Relaxed structures from a DFT study of interstitial S inside the layer in free-standing monolayer MoS2 (2H) under 2% biaxial tension

They can include metastable forms and reference structures, such as a clean host or a free molecule. Learned potentials proposed many of the starting structures, and made any amorphous part.

A slab (Mo36S73, charge +1, net moment 1 μB), relaxed in HSE06:
109
Lattice="19.28 0 0 -9.64 16.697 0 0 0 19" pbc="T T F"
S 3.234 1.847 7.927
S 12.838 1.847 7.926
S 6.438 1.854 7.867
S 9.634 1.855 7.867
S 4.825 4.641 7.877
S 8.036 4.642 7.857
S 11.247 4.641 7.876
S -1.604 4.722 7.919
S 1.61 4.66 7.927
S 14.461 4.66 7.926
S -3.214 7.444 7.893
S 0.006 7.444 7.893
S 3.218 7.431 7.867
S 6.431 7.421 7.857
S 9.641 7.421 7.857
S 12.853 7.431 7.867
S -4.812 10.208 7.865
S -1.604 10.212 7.866
S 1.604 10.208 7.865
S 4.816 10.199 7.867
S 8.036 10.202 7.876
S 11.255 10.199 7.867
S -6.407 12.974 7.893
S -3.205 12.985 7.866
S -0.003 12.985 7.866
S 3.198 12.974 7.893
S 6.412 12.977 7.926
S 9.66 12.977 7.927
S -7.959 15.729 7.919
S 4.751 15.729 7.919
S -4.797 15.763 7.893
S -1.604 15.765 7.865
S 1.588 15.763 7.893
S 0.039 1.877 8.097
S 16.033 1.878 8.097
S 8.036 15.729 8.097
Mo 6.453 -0.001 9.404
Mo 9.619 -0.001 9.404
Mo 4.859 2.785 9.414
Mo 8.036 2.789 9.392
Mo 11.213 2.785 9.414
Mo 3.235 5.598 9.414
Mo 6.437 5.571 9.39
Mo 9.635 5.571 9.39
Mo 12.837 5.598 9.414
Mo 4.826 8.348 9.392
Mo 8.036 8.341 9.39
Mo 11.245 8.348 9.392
Mo -4.827 8.371 9.404
Mo -1.604 8.383 9.414
Mo 1.619 8.371 9.404
Mo -6.411 11.113 9.404
Mo -3.206 11.135 9.398
Mo -0.002 11.135 9.398
Mo 3.202 11.113 9.403
Mo 6.411 11.101 9.414
Mo 9.66 11.101 9.414
Mo -4.788 13.899 9.415
Mo -1.604 13.91 9.398
Mo 1.58 13.899 9.414
Mo 1.71 2.843 9.488
Mo 14.361 2.842 9.488
Mo -3.211 5.635 9.463
Mo 0.003 5.635 9.463
Mo 8.036 13.799 9.488
Mo -7.972 13.881 9.463
Mo 4.764 13.881 9.463
Mo -6.365 16.664 9.464
Mo 3.157 16.664 9.463
Mo -1.604 3.095 9.609
Mo -9.368 16.543 9.61
Mo 6.16 16.543 9.609
S 17.676 0.929 10.072
S 6.46 1.858 10.934
S 9.612 1.858 10.934
S 8.036 4.646 10.919
S 4.85 4.655 10.93
S 11.222 4.655 10.93
S 3.233 7.448 10.934
S 6.435 7.419 10.919
S 9.637 7.419 10.919
S 12.839 7.448 10.934
S -4.809 10.21 10.934
S -1.604 10.228 10.937
S 1.601 10.21 10.934
S 4.809 10.178 10.934
S 8.036 10.173 10.93
S 11.263 10.178 10.934
S -3.191 12.976 10.937
S -0.017 12.976 10.937
S -1.604 15.761 10.934
S 3.315 1.861 10.978
S 12.757 1.861 10.978
S 1.662 4.723 10.978
S 14.41 4.723 10.978
S -3.229 7.501 10.957
S 0.021 7.501 10.957
S -6.365 12.933 10.957
S 3.157 12.933 10.957
S 6.383 12.9 10.978
S 9.688 12.901 10.978
S -4.74 15.747 10.957
S 1.532 15.747 10.957
S 0.265 2.008 11.143
S 15.807 2.008 11.143
S -1.604 4.883 11.101
S 8.036 15.468 11.143
S -7.82 15.649 11.102
S 4.612 15.649 11.102

A slab (Mo36S73), relaxed in HSE06:
109
Lattice="19.28 0 0 -9.64 16.697 0 0 0 19" pbc="T T F"
S 6.432 1.838 7.826
S 9.636 1.838 7.826
S 4.812 4.634 7.829
S 8.034 4.634 7.798
S 11.255 4.634 7.829
S 3.201 7.434 7.825
S 6.423 7.423 7.798
S 9.644 7.423 7.798
S 12.866 7.434 7.826
S -4.809 10.21 7.842
S 1.596 10.21 7.842
S 4.803 10.208 7.826
S 8.034 10.213 7.83
S 11.264 10.208 7.826
S -1.606 15.757 7.842
S 3.216 1.829 7.919
S 12.851 1.829 7.919
S 1.585 4.654 7.919
S 14.482 4.653 7.919
S -3.203 7.414 7.892
S -0.01 7.415 7.892
S -1.606 10.203 7.852
S -6.427 12.999 7.892
S -3.214 12.987 7.852
S 0.001 12.987 7.852
S 3.214 12.998 7.892
S 6.403 12.998 7.92
S 9.664 12.998 7.92
S -4.83 15.764 7.892
S 1.618 15.764 7.892
S -1.606 4.632 8.001
S -8.039 15.773 8.001
S 4.826 15.773 8.001
S -0.016 1.846 8.237
S 16.082 1.846 8.238
S 8.034 15.787 8.238
Mo 8.034 2.784 9.341
Mo 6.435 5.571 9.329
Mo 9.632 5.571 9.329
Mo 4.821 8.348 9.341
Mo 8.034 8.339 9.329
Mo 11.246 8.348 9.341
Mo 4.866 2.781 9.375
Mo 11.201 2.781 9.375
Mo 3.235 5.606 9.375
Mo 12.832 5.606 9.375
Mo -4.827 8.369 9.379
Mo -1.606 8.378 9.407
Mo 1.614 8.369 9.378
Mo -6.412 11.115 9.379
Mo -3.208 11.135 9.379
Mo -0.005 11.135 9.379
Mo 3.199 11.115 9.379
Mo 6.403 11.093 9.375
Mo 9.664 11.093 9.376
Mo -4.794 13.9 9.407
Mo -1.606 13.908 9.379
Mo 1.581 13.9 9.407
Mo -3.192 16.693 9.378
Mo -0.021 16.693 9.378
Mo 1.744 2.862 9.497
Mo 14.323 2.862 9.498
Mo -3.211 5.623 9.486
Mo -0.002 5.623 9.486
Mo 8.034 13.756 9.498
Mo -7.982 13.887 9.486
Mo 4.769 13.887 9.486
Mo -6.378 16.667 9.486
Mo 3.165 16.667 9.486
Mo -1.607 3.051 9.767
Mo -9.407 16.563 9.768
Mo 6.194 16.562 9.768
S 17.674 0.927 10.629
S 6.468 1.863 10.894
S 9.599 1.863 10.894
S 8.034 4.649 10.858
S 4.861 4.662 10.879
S 11.206 4.662 10.88
S 6.436 7.415 10.858
S 9.631 7.415 10.858
S 3.241 7.452 10.894
S 12.826 7.452 10.894
S -4.814 10.207 10.909
S -1.606 10.23 10.921
S 1.601 10.207 10.909
S 4.806 10.164 10.894
S 8.034 10.156 10.88
S 11.261 10.164 10.894
S -3.19 12.974 10.921
S -0.022 12.974 10.921
S -1.606 15.763 10.909
S 3.354 1.879 10.974
S 12.713 1.879 10.974
S 1.697 4.748 10.973
S 14.37 4.748 10.974
S -3.237 7.509 10.951
S 0.024 7.509 10.951
S -6.362 12.922 10.951
S 3.149 12.922 10.951
S 6.377 12.853 10.974
S 9.69 12.853 10.974
S -4.731 15.746 10.951
S 1.519 15.746 10.951
S 0.383 2.078 11.201
S 15.683 2.077 11.201
S -1.606 4.906 11.163
S 8.034 15.326 11.202
S -7.8 15.635 11.163
S 4.587 15.635 11.163

A slab (Mo36S73, charge -1, net moment 1 μB), relaxed in r2SCAN+rVV10:
109
Lattice="19.4144 0 0 -9.7072 16.8134 0 0 0 19" pbc="T T F"
S 6.474 1.85 7.811
S 9.705 1.85 7.812
S 4.843 4.666 7.812
S 8.09 4.663 7.779
S 11.336 4.666 7.812
S 3.223 7.486 7.807
S 6.468 7.475 7.778
S 9.712 7.475 7.778
S 12.957 7.486 7.808
S -4.843 10.282 7.828
S -1.618 10.272 7.838
S 1.608 10.282 7.827
S 4.836 10.282 7.808
S 8.089 10.285 7.812
S 11.344 10.281 7.809
S -3.237 13.079 7.84
S 0.002 13.079 7.84
S -1.618 15.866 7.83
S 3.233 1.841 7.912
S 12.946 1.84 7.913
S 1.594 4.689 7.906
S 14.585 4.688 7.907
S -3.223 7.462 7.88
S -0.012 7.463 7.879
S -6.476 13.091 7.883
S 3.24 13.092 7.883
S 6.447 13.089 7.908
S 9.732 13.089 7.909
S -4.87 15.876 7.884
S 1.635 15.876 7.884
S -1.617 4.65 8.003
S -8.098 15.884 7.998
S 4.864 15.884 8
S -0.012 1.856 8.242
S 16.193 1.855 8.245
S 8.09 15.882 8.232
Mo 8.089 2.802 9.33
Mo 6.48 5.609 9.315
Mo 9.699 5.609 9.315
Mo 4.855 8.408 9.327
Mo 8.09 8.397 9.314
Mo 11.325 8.408 9.328
Mo 4.898 2.804 9.366
Mo 11.281 2.804 9.367
Mo 3.258 5.648 9.365
Mo 12.921 5.648 9.366
Mo -4.86 8.425 9.37
Mo -1.618 8.435 9.4
Mo 1.625 8.426 9.369
Mo -6.458 11.193 9.37
Mo -3.229 11.211 9.371
Mo -0.006 11.211 9.371
Mo 3.223 11.193 9.37
Mo 6.447 11.168 9.366
Mo 9.732 11.168 9.366
Mo -4.828 13.998 9.402
Mo -1.617 14.004 9.372
Mo 1.593 13.998 9.403
Mo -3.217 16.808 9.372
Mo -0.019 16.808 9.372
Mo 1.76 2.897 9.496
Mo 14.419 2.895 9.498
Mo -3.235 5.659 9.484
Mo 0.002 5.659 9.484
Mo 8.088 13.837 9.497
Mo -8.045 13.984 9.487
Mo 4.81 13.983 9.487
Mo -6.428 16.783 9.486
Mo 3.192 16.782 9.487
Mo -1.615 3.06 9.784
Mo -9.488 16.67 9.783
Mo 6.254 16.668 9.784
S 17.798 0.925 10.675
S 6.482 7.467 10.849
S 9.697 7.467 10.85
S 6.513 1.878 10.89
S 9.666 1.878 10.891
S 4.896 4.698 10.875
S 8.089 4.681 10.85
S 11.283 4.698 10.876
S 3.266 7.506 10.889
S 12.914 7.506 10.89
S 4.839 10.233 10.89
S 8.089 10.223 10.875
S 11.34 10.233 10.891
S -4.848 10.278 10.906
S -1.617 10.3 10.919
S 1.613 10.278 10.905
S -3.212 13.063 10.92
S -0.023 13.063 10.92
S -1.618 15.871 10.907
S 3.378 1.892 10.975
S 12.801 1.892 10.976
S 1.713 4.792 10.977
S 14.467 4.791 10.977
S -3.258 7.561 10.951
S 0.024 7.562 10.95
S 6.418 12.935 10.98
S 9.761 12.936 10.979
S -6.407 13.01 10.951
S 3.172 13.009 10.951
S -4.767 15.857 10.952
S 1.531 15.857 10.953
S 0.399 2.103 11.221
S 15.782 2.102 11.222
S -1.617 4.933 11.17
S 8.089 15.412 11.22
S -7.863 15.745 11.172
S 4.628 15.744 11.173

A slab (Mo36S73, charge -2), relaxed in r2SCAN+rVV10:
109
Lattice="19.4144 0 0 -9.7072 16.8134 0 0 0 19" pbc="T T F"
S -0.002 1.884 7.019
S 3.24 1.884 7.019
S 6.473 1.87 7.026
S 9.709 1.869 7.024
S 12.944 1.869 7.024
S 16.18 1.87 7.027
S -1.617 4.676 7.026
S 1.619 4.673 7.03
S 4.855 4.676 7.026
S 8.09 4.673 7.024
S 11.326 4.672 7.023
S 14.562 4.672 7.024
S -3.233 7.475 7.026
S 0.002 7.475 7.028
S 3.237 7.475 7.028
S 6.472 7.475 7.026
S 9.708 7.474 7.024
S 12.945 7.474 7.024
S -4.849 10.274 7.026
S -1.616 10.277 7.028
S 1.619 10.277 7.028
S 4.854 10.277 7.028
S 8.087 10.274 7.027
S 11.326 10.276 7.027
S -6.459 13.068 7.019
S -3.234 13.078 7.03
S 0.002 13.078 7.028
S 3.237 13.078 7.028
S 6.472 13.078 7.03
S 9.698 13.068 7.019
S -4.838 15.877 7.019
S -1.613 15.879 7.026
S 1.619 15.879 7.026
S 4.851 15.879 7.026
S 8.076 15.876 7.019
S -8.088 15.881 7.061
Mo 3.273 0.022 8.55
Mo 19.379 0.023 8.55
Mo 11.327 13.97 8.55
Mo 6.478 -0.002 8.557
Mo 9.71 0.002 8.556
Mo 12.943 0.002 8.557
Mo -1.616 2.81 8.557
Mo 1.619 2.802 8.558
Mo 4.855 2.81 8.557
Mo 8.092 2.804 8.555
Mo 11.326 2.804 8.554
Mo 14.561 2.804 8.555
Mo -3.235 5.607 8.557
Mo 0.001 5.608 8.559
Mo 3.238 5.608 8.559
Mo 6.474 5.607 8.557
Mo 9.709 5.606 8.555
Mo 12.944 5.606 8.555
Mo -4.852 8.407 8.557
Mo -1.616 8.409 8.559
Mo 1.619 8.409 8.559
Mo 4.855 8.409 8.559
Mo 8.09 8.407 8.557
Mo 11.326 8.407 8.556
Mo -6.465 11.208 8.557
Mo -3.233 11.209 8.559
Mo 0.002 11.21 8.559
Mo 3.237 11.21 8.559
Mo 6.472 11.209 8.56
Mo 9.703 11.208 8.558
Mo -4.854 14.013 8.559
Mo -1.615 14.012 8.559
Mo 1.619 14.012 8.559
Mo 4.853 14.012 8.559
Mo 8.092 14.013 8.559
Mo 6.468 16.812 8.557
S -8.089 15.88 10.04
S -0.005 1.873 10.09
S 3.244 1.873 10.09
S 6.475 1.871 10.086
S 9.709 1.871 10.086
S 12.943 1.871 10.086
S 16.178 1.871 10.086
S -1.619 4.675 10.09
S 1.619 4.671 10.09
S 4.857 4.675 10.089
S 8.092 4.672 10.086
S 11.326 4.672 10.085
S 14.561 4.672 10.087
S -3.235 7.474 10.089
S 0.001 7.475 10.091
S 3.237 7.475 10.091
S 6.473 7.474 10.089
S 9.709 7.473 10.087
S 12.944 7.473 10.087
S -4.85 10.273 10.09
S -1.616 10.276 10.091
S 1.619 10.276 10.091
S 4.854 10.276 10.091
S 8.089 10.273 10.09
S 11.326 10.273 10.087
S -6.471 13.071 10.09
S -3.235 13.079 10.09
S 0.002 13.078 10.091
S 3.236 13.078 10.091
S 6.474 13.079 10.09
S 9.709 13.071 10.09
S -4.846 15.885 10.09
S -1.612 15.881 10.089
S 1.619 15.882 10.088
S 4.851 15.881 10.09
S 8.084 15.885 10.09
S -8.091 15.878 11.981

A slab (Mo36S73, charge -2, net moment 2 μB), relaxed in r2SCAN+rVV10:
109
Lattice="19.4144 0 0 -9.7072 16.8134 0 0 0 19" pbc="T T F"
S 9.678 1.879 7.421
S 12.917 1.875 7.406
S -1.614 4.695 7.446
S 11.293 4.688 7.415
S 14.541 4.688 7.406
S -3.23 7.483 7.409
S 12.919 7.492 7.421
S -4.842 10.274 7.429
S -1.599 10.268 7.424
S 1.641 10.261 7.447
S 0.015 13.063 7.424
S 3.256 13.064 7.45
S -1.612 15.869 7.429
S 1.611 15.869 7.409
S 4.833 15.863 7.446
S 6.433 1.875 7.492
S 16.163 1.877 7.453
S 1.621 4.621 7.539
S 4.83 4.647 7.515
S 8.058 4.681 7.457
S 0.021 7.461 7.45
S 3.244 7.452 7.485
S 6.464 7.476 7.482
S 9.682 7.493 7.457
S 4.875 10.277 7.485
S 8.098 10.306 7.515
S 11.299 10.303 7.492
S -3.23 13.073 7.46
S 6.515 13.098 7.539
S -0.015 1.849 7.613
S 3.204 1.809 7.624
S -6.466 13.085 7.552
S 9.742 13.133 7.624
S -4.858 15.87 7.552
S 8.098 15.9 7.613
S -8.159 15.919 7.953
Mo 12.909 0.005 8.947
Mo 11.305 2.813 8.941
Mo 14.521 2.825 8.945
Mo 12.923 5.616 8.94
Mo 16.157 5.63 8.947
Mo -4.848 8.399 8.947
Mo 0.008 16.811 8.947
Mo 16.083 0.016 9.014
Mo 8.084 2.809 8.985
Mo 17.734 2.876 9.014
Mo -0.01 5.621 9.009
Mo 3.23 5.606 9.044
Mo 6.464 5.607 9.016
Mo 9.693 5.612 8.973
Mo -1.612 8.405 8.958
Mo 1.622 8.406 8.993
Mo 4.852 8.407 9.015
Mo 8.082 8.411 9.016
Mo 11.316 8.407 8.985
Mo -6.432 11.158 9.007
Mo -3.208 11.188 8.968
Mo 0.015 11.2 8.963
Mo 3.237 11.204 8.993
Mo 6.466 11.212 9.044
Mo -1.587 13.997 8.968
Mo 1.621 14.005 8.958
Mo 4.833 14.01 9.009
Mo -3.173 16.804 9.007
Mo 1.585 2.813 9.141
Mo 4.851 2.802 9.076
Mo 9.706 11.21 9.076
Mo -4.793 13.975 9.054
Mo 8.063 14.033 9.141
Mo -7.995 13.894 9.218
Mo -6.324 16.789 9.218
Mo 19.197 0.125 9.307
S 9.717 1.867 10.486
S 12.908 1.883 10.472
S 16.087 1.92 10.518
S -1.678 4.747 10.524
S 8.099 4.672 10.522
S 11.32 4.673 10.481
S 14.53 4.692 10.472
S -3.242 7.479 10.483
S -0.012 7.495 10.52
S 3.228 7.49 10.55
S 6.469 7.473 10.548
S 9.711 7.462 10.522
S 12.948 7.464 10.486
S -4.803 10.22 10.507
S -1.597 10.26 10.496
S 1.614 10.277 10.516
S 4.834 10.272 10.55
S -3.154 13.029 10.53
S 0.023 13.065 10.496
S 3.209 13.075 10.52
S -1.546 15.862 10.507
S 1.608 15.881 10.483
S 4.756 15.892 10.523
S 6.517 1.865 10.551
S 1.598 4.73 10.596
S 4.863 4.69 10.577
S 11.35 10.236 10.551
S 8.077 10.256 10.577
S -6.325 12.9 10.618
S 6.409 13.064 10.596
S -4.629 15.84 10.619
S 3.255 1.894 10.666
S -0.156 2.09 10.656
S 9.694 13.046 10.666
S 7.818 15.902 10.656
S -7.369 15.462 11.041
S -9.026 16.419 11.594

A slab (Mo36S73, charge -2, net moment 2 μB), relaxed in r2SCAN+rVV10:
109
Lattice="19.4144 0 0 -9.7072 16.8134 0 0 0 19" pbc="T T F"
S -0.003 1.883 7.019
S 3.24 1.883 7.019
S 6.473 1.868 7.028
S 9.709 1.868 7.027
S 12.943 1.868 7.027
S 16.179 1.868 7.028
S -1.618 4.675 7.028
S 1.619 4.672 7.032
S 4.855 4.675 7.028
S 8.09 4.671 7.027
S 11.326 4.67 7.027
S 14.562 4.671 7.027
S -3.234 7.473 7.029
S 0.001 7.474 7.031
S 3.236 7.473 7.031
S 6.471 7.473 7.029
S 9.707 7.472 7.027
S 12.944 7.472 7.027
S -4.849 10.271 7.028
S -1.616 10.274 7.031
S 1.619 10.274 7.032
S 4.853 10.274 7.031
S 8.086 10.272 7.028
S 11.326 10.274 7.028
S -6.46 13.066 7.019
S -3.233 13.076 7.031
S 0.002 13.076 7.031
S 3.236 13.076 7.031
S 6.471 13.076 7.032
S 9.697 13.066 7.02
S -4.838 15.875 7.019
S -1.612 15.877 7.028
S 1.619 15.878 7.029
S 4.85 15.877 7.028
S 8.075 15.875 7.019
S -8.089 15.879 7.062
Mo 19.378 0.021 8.55
Mo 3.273 0.021 8.55
Mo 9.709 0 8.56
Mo 12.942 0 8.56
Mo -1.617 2.808 8.558
Mo 1.618 2.801 8.559
Mo 4.854 2.808 8.558
Mo 8.091 2.803 8.558
Mo 11.326 2.802 8.558
Mo 14.56 2.803 8.558
Mo -3.236 5.605 8.56
Mo 0 5.606 8.562
Mo 3.237 5.606 8.562
Mo 6.473 5.605 8.56
Mo 9.708 5.604 8.558
Mo 12.943 5.604 8.558
Mo -4.852 8.405 8.56
Mo -1.617 8.407 8.562
Mo 1.619 8.407 8.563
Mo 4.854 8.407 8.562
Mo 8.09 8.405 8.56
Mo 11.326 8.405 8.558
Mo -6.465 11.206 8.558
Mo -3.234 11.207 8.562
Mo 0.001 11.208 8.563
Mo 3.236 11.208 8.563
Mo 6.471 11.207 8.562
Mo 9.703 11.206 8.558
Mo -4.854 14.011 8.559
Mo -1.615 14.01 8.562
Mo 1.619 14.01 8.562
Mo 4.853 14.01 8.562
Mo 8.091 14.012 8.56
Mo 11.326 13.969 8.55
Mo -3.23 16.81 8.558
Mo 6.467 16.81 8.558
S -8.089 15.879 10.039
S -0.006 1.871 10.09
S 3.243 1.871 10.09
S 6.474 1.869 10.088
S 9.708 1.869 10.09
S 12.943 1.869 10.09
S 16.178 1.869 10.088
S -1.619 4.673 10.092
S 1.619 4.668 10.092
S 4.856 4.673 10.092
S 8.091 4.67 10.09
S 11.326 4.67 10.089
S 14.56 4.67 10.09
S -3.236 7.472 10.092
S 0.001 7.473 10.094
S 3.237 7.473 10.094
S 6.473 7.472 10.092
S 9.709 7.471 10.09
S 12.943 7.471 10.09
S -4.851 10.272 10.092
S -1.617 10.274 10.094
S 1.619 10.274 10.094
S 4.854 10.274 10.094
S 8.089 10.271 10.092
S 11.326 10.272 10.088
S -6.471 13.07 10.091
S -3.236 13.078 10.092
S 0.001 13.077 10.094
S 3.236 13.077 10.094
S 6.474 13.078 10.092
S 9.708 13.07 10.091
S -4.847 15.883 10.09
S -1.614 15.879 10.092
S 1.619 15.88 10.092
S 4.851 15.879 10.092
S 8.084 15.883 10.09
S -8.092 15.881 11.981

A slab (Mo36S73), relaxed in r2SCAN+rVV10:
109
Lattice="19.4144 0 0 -9.7072 16.8134 0 0 0 19" pbc="T T F"
S 0.005 1.885 7.024
S 3.238 1.869 7.038
S 6.473 1.868 7.038
S 9.707 1.867 7.038
S 12.942 1.869 7.037
S 16.175 1.886 7.023
S -1.617 4.673 7.04
S 1.619 4.676 7.038
S 4.855 4.671 7.039
S 8.09 4.67 7.039
S 11.325 4.671 7.038
S 14.56 4.676 7.038
S -3.235 7.474 7.042
S 0 7.474 7.042
S 3.235 7.473 7.041
S 6.471 7.471 7.039
S 9.708 7.471 7.039
S 12.945 7.473 7.041
S -4.851 10.274 7.042
S -1.617 10.274 7.044
S 1.617 10.274 7.042
S 4.85 10.271 7.038
S 8.09 10.272 7.037
S 11.33 10.271 7.038
S -6.467 13.075 7.04
S -3.234 13.075 7.042
S 0 13.075 7.042
S 3.233 13.075 7.04
S 6.459 13.064 7.023
S 9.721 13.064 7.024
S -8.071 15.873 7.023
S -4.848 15.877 7.038
S -1.618 15.877 7.041
S 1.613 15.877 7.038
S 4.836 15.874 7.023
S 8.09 15.879 7.055
Mo 0.034 0.018 8.553
Mo 6.473 0 8.575
Mo 9.707 0 8.575
Mo 16.146 0.019 8.551
Mo -1.617 2.8 8.57
Mo 1.617 2.807 8.571
Mo 4.856 2.803 8.574
Mo 8.09 2.802 8.574
Mo 11.325 2.802 8.573
Mo 14.563 2.807 8.57
Mo -3.236 5.605 8.576
Mo 0.002 5.605 8.577
Mo 3.237 5.605 8.576
Mo 6.472 5.604 8.575
Mo 9.708 5.604 8.575
Mo 12.943 5.605 8.575
Mo -4.853 8.407 8.578
Mo -1.617 8.406 8.579
Mo 1.618 8.407 8.578
Mo 4.854 8.405 8.576
Mo 8.09 8.405 8.574
Mo 11.326 8.405 8.575
Mo -6.47 11.207 8.577
Mo -3.235 11.209 8.579
Mo 0.001 11.209 8.579
Mo 3.236 11.207 8.577
Mo 6.467 11.207 8.571
Mo 9.713 11.206 8.571
Mo -8.09 14.012 8.57
Mo -4.851 14.011 8.576
Mo -1.617 14.01 8.578
Mo 1.617 14.011 8.576
Mo 4.856 14.012 8.57
Mo 8.09 13.973 8.553
Mo -6.467 16.81 8.571
Mo 3.232 16.809 8.57
S 0.006 1.865 10.104
S 3.236 1.868 10.107
S 6.472 1.869 10.111
S 9.708 1.868 10.11
S 12.943 1.868 10.106
S 16.174 1.865 10.104
S -1.617 4.665 10.11
S 1.62 4.671 10.112
S 4.855 4.669 10.111
S 8.09 4.67 10.11
S 11.325 4.669 10.11
S 14.56 4.671 10.111
S -3.235 7.471 10.114
S 0.001 7.472 10.115
S 3.237 7.472 10.112
S 6.473 7.472 10.111
S 9.707 7.472 10.111
S 12.943 7.472 10.112
S -4.853 10.275 10.114
S -1.617 10.274 10.115
S 1.619 10.275 10.115
S 4.854 10.273 10.111
S 8.09 10.274 10.107
S 11.326 10.273 10.111
S -6.474 13.079 10.11
S -3.235 13.077 10.115
S 0.001 13.077 10.114
S 3.24 13.079 10.11
S 6.477 13.074 10.104
S 9.703 13.074 10.104
S -8.089 15.884 10.104
S -4.852 15.879 10.111
S -1.618 15.88 10.112
S 1.617 15.88 10.111
S 4.854 15.885 10.104
S 8.089 15.879 10.051
S 8.088 15.878 11.977

A slab (Mo36S73), relaxed in HSE06:
109
Lattice="19.28 0 0 -9.64 16.697 0 0 0 19" pbc="T T F"
S 0.004 1.871 7.028
S 3.215 1.856 7.039
S 6.428 1.855 7.039
S 9.64 1.855 7.039
S 12.852 1.856 7.039
S 16.063 1.871 7.028
S -1.606 4.64 7.042
S 1.608 4.643 7.04
S 4.82 4.639 7.039
S 8.034 4.638 7.04
S 11.247 4.639 7.039
S 14.46 4.643 7.04
S -3.213 7.422 7.043
S 0 7.422 7.043
S 3.212 7.421 7.042
S 6.426 7.42 7.039
S 9.641 7.42 7.04
S 12.855 7.421 7.042
S -4.818 10.203 7.043
S -1.606 10.204 7.044
S 1.605 10.203 7.043
S 4.816 10.2 7.04
S 8.034 10.202 7.039
S 11.251 10.2 7.04
S -6.424 12.985 7.042
S -3.212 12.985 7.043
S -0.001 12.985 7.043
S 3.211 12.985 7.042
S 6.415 12.975 7.028
S 9.652 12.975 7.028
S -8.018 15.765 7.028
S -4.815 15.767 7.04
S -1.606 15.768 7.042
S 1.602 15.767 7.04
S 4.805 15.765 7.028
S 8.034 15.769 7.06
Mo 0.031 0.017 8.552
Mo 6.428 0 8.569
Mo 9.639 0 8.569
Mo 16.036 0.017 8.552
Mo -1.606 2.781 8.565
Mo 1.606 2.788 8.565
Mo 4.821 2.783 8.567
Mo 8.034 2.783 8.567
Mo 11.246 2.783 8.567
Mo 14.461 2.788 8.565
Mo -3.214 5.567 8.57
Mo 0.001 5.567 8.57
Mo 3.214 5.566 8.569
Mo 6.427 5.566 8.568
Mo 9.64 5.565 8.568
Mo 12.853 5.566 8.569
Mo -4.819 8.349 8.571
Mo -1.607 8.348 8.572
Mo 1.606 8.349 8.571
Mo 4.82 8.347 8.569
Mo 8.033 8.347 8.567
Mo 11.247 8.347 8.569
Mo -6.426 11.13 8.57
Mo -3.213 11.131 8.572
Mo 0 11.131 8.572
Mo 3.213 11.13 8.57
Mo 6.422 11.129 8.565
Mo 9.645 11.129 8.565
Mo -8.035 13.915 8.565
Mo -4.818 13.914 8.57
Mo -1.606 13.913 8.571
Mo 1.605 13.914 8.57
Mo 4.822 13.915 8.565
Mo 8.034 13.879 8.552
Mo -6.423 16.693 8.565
Mo 3.21 16.693 8.565
S 8.033 15.769 10.045
S 0.006 1.855 10.092
S 3.214 1.855 10.093
S 6.427 1.856 10.096
S 9.64 1.856 10.096
S 12.853 1.855 10.093
S 16.061 1.855 10.092
S -1.606 4.634 10.096
S 1.608 4.639 10.097
S 4.821 4.637 10.096
S 8.034 4.638 10.095
S 11.246 4.637 10.096
S 14.459 4.639 10.097
S -3.213 7.42 10.1
S 0 7.42 10.1
S 3.214 7.42 10.098
S 6.428 7.42 10.096
S 9.639 7.42 10.096
S 12.853 7.42 10.098
S -4.82 10.204 10.1
S -1.607 10.204 10.1
S 1.607 10.204 10.1
S 4.82 10.202 10.097
S 8.034 10.203 10.093
S 11.247 10.202 10.097
S -6.429 12.988 10.096
S -3.213 12.987 10.1
S 0 12.987 10.1
S 3.216 12.988 10.096
S 6.43 12.982 10.092
S 9.637 12.982 10.092
S -8.031 15.774 10.092
S -4.818 15.77 10.097
S -1.607 15.77 10.098
S 1.605 15.77 10.097
S 4.818 15.774 10.092
S 8.033 15.769 11.972
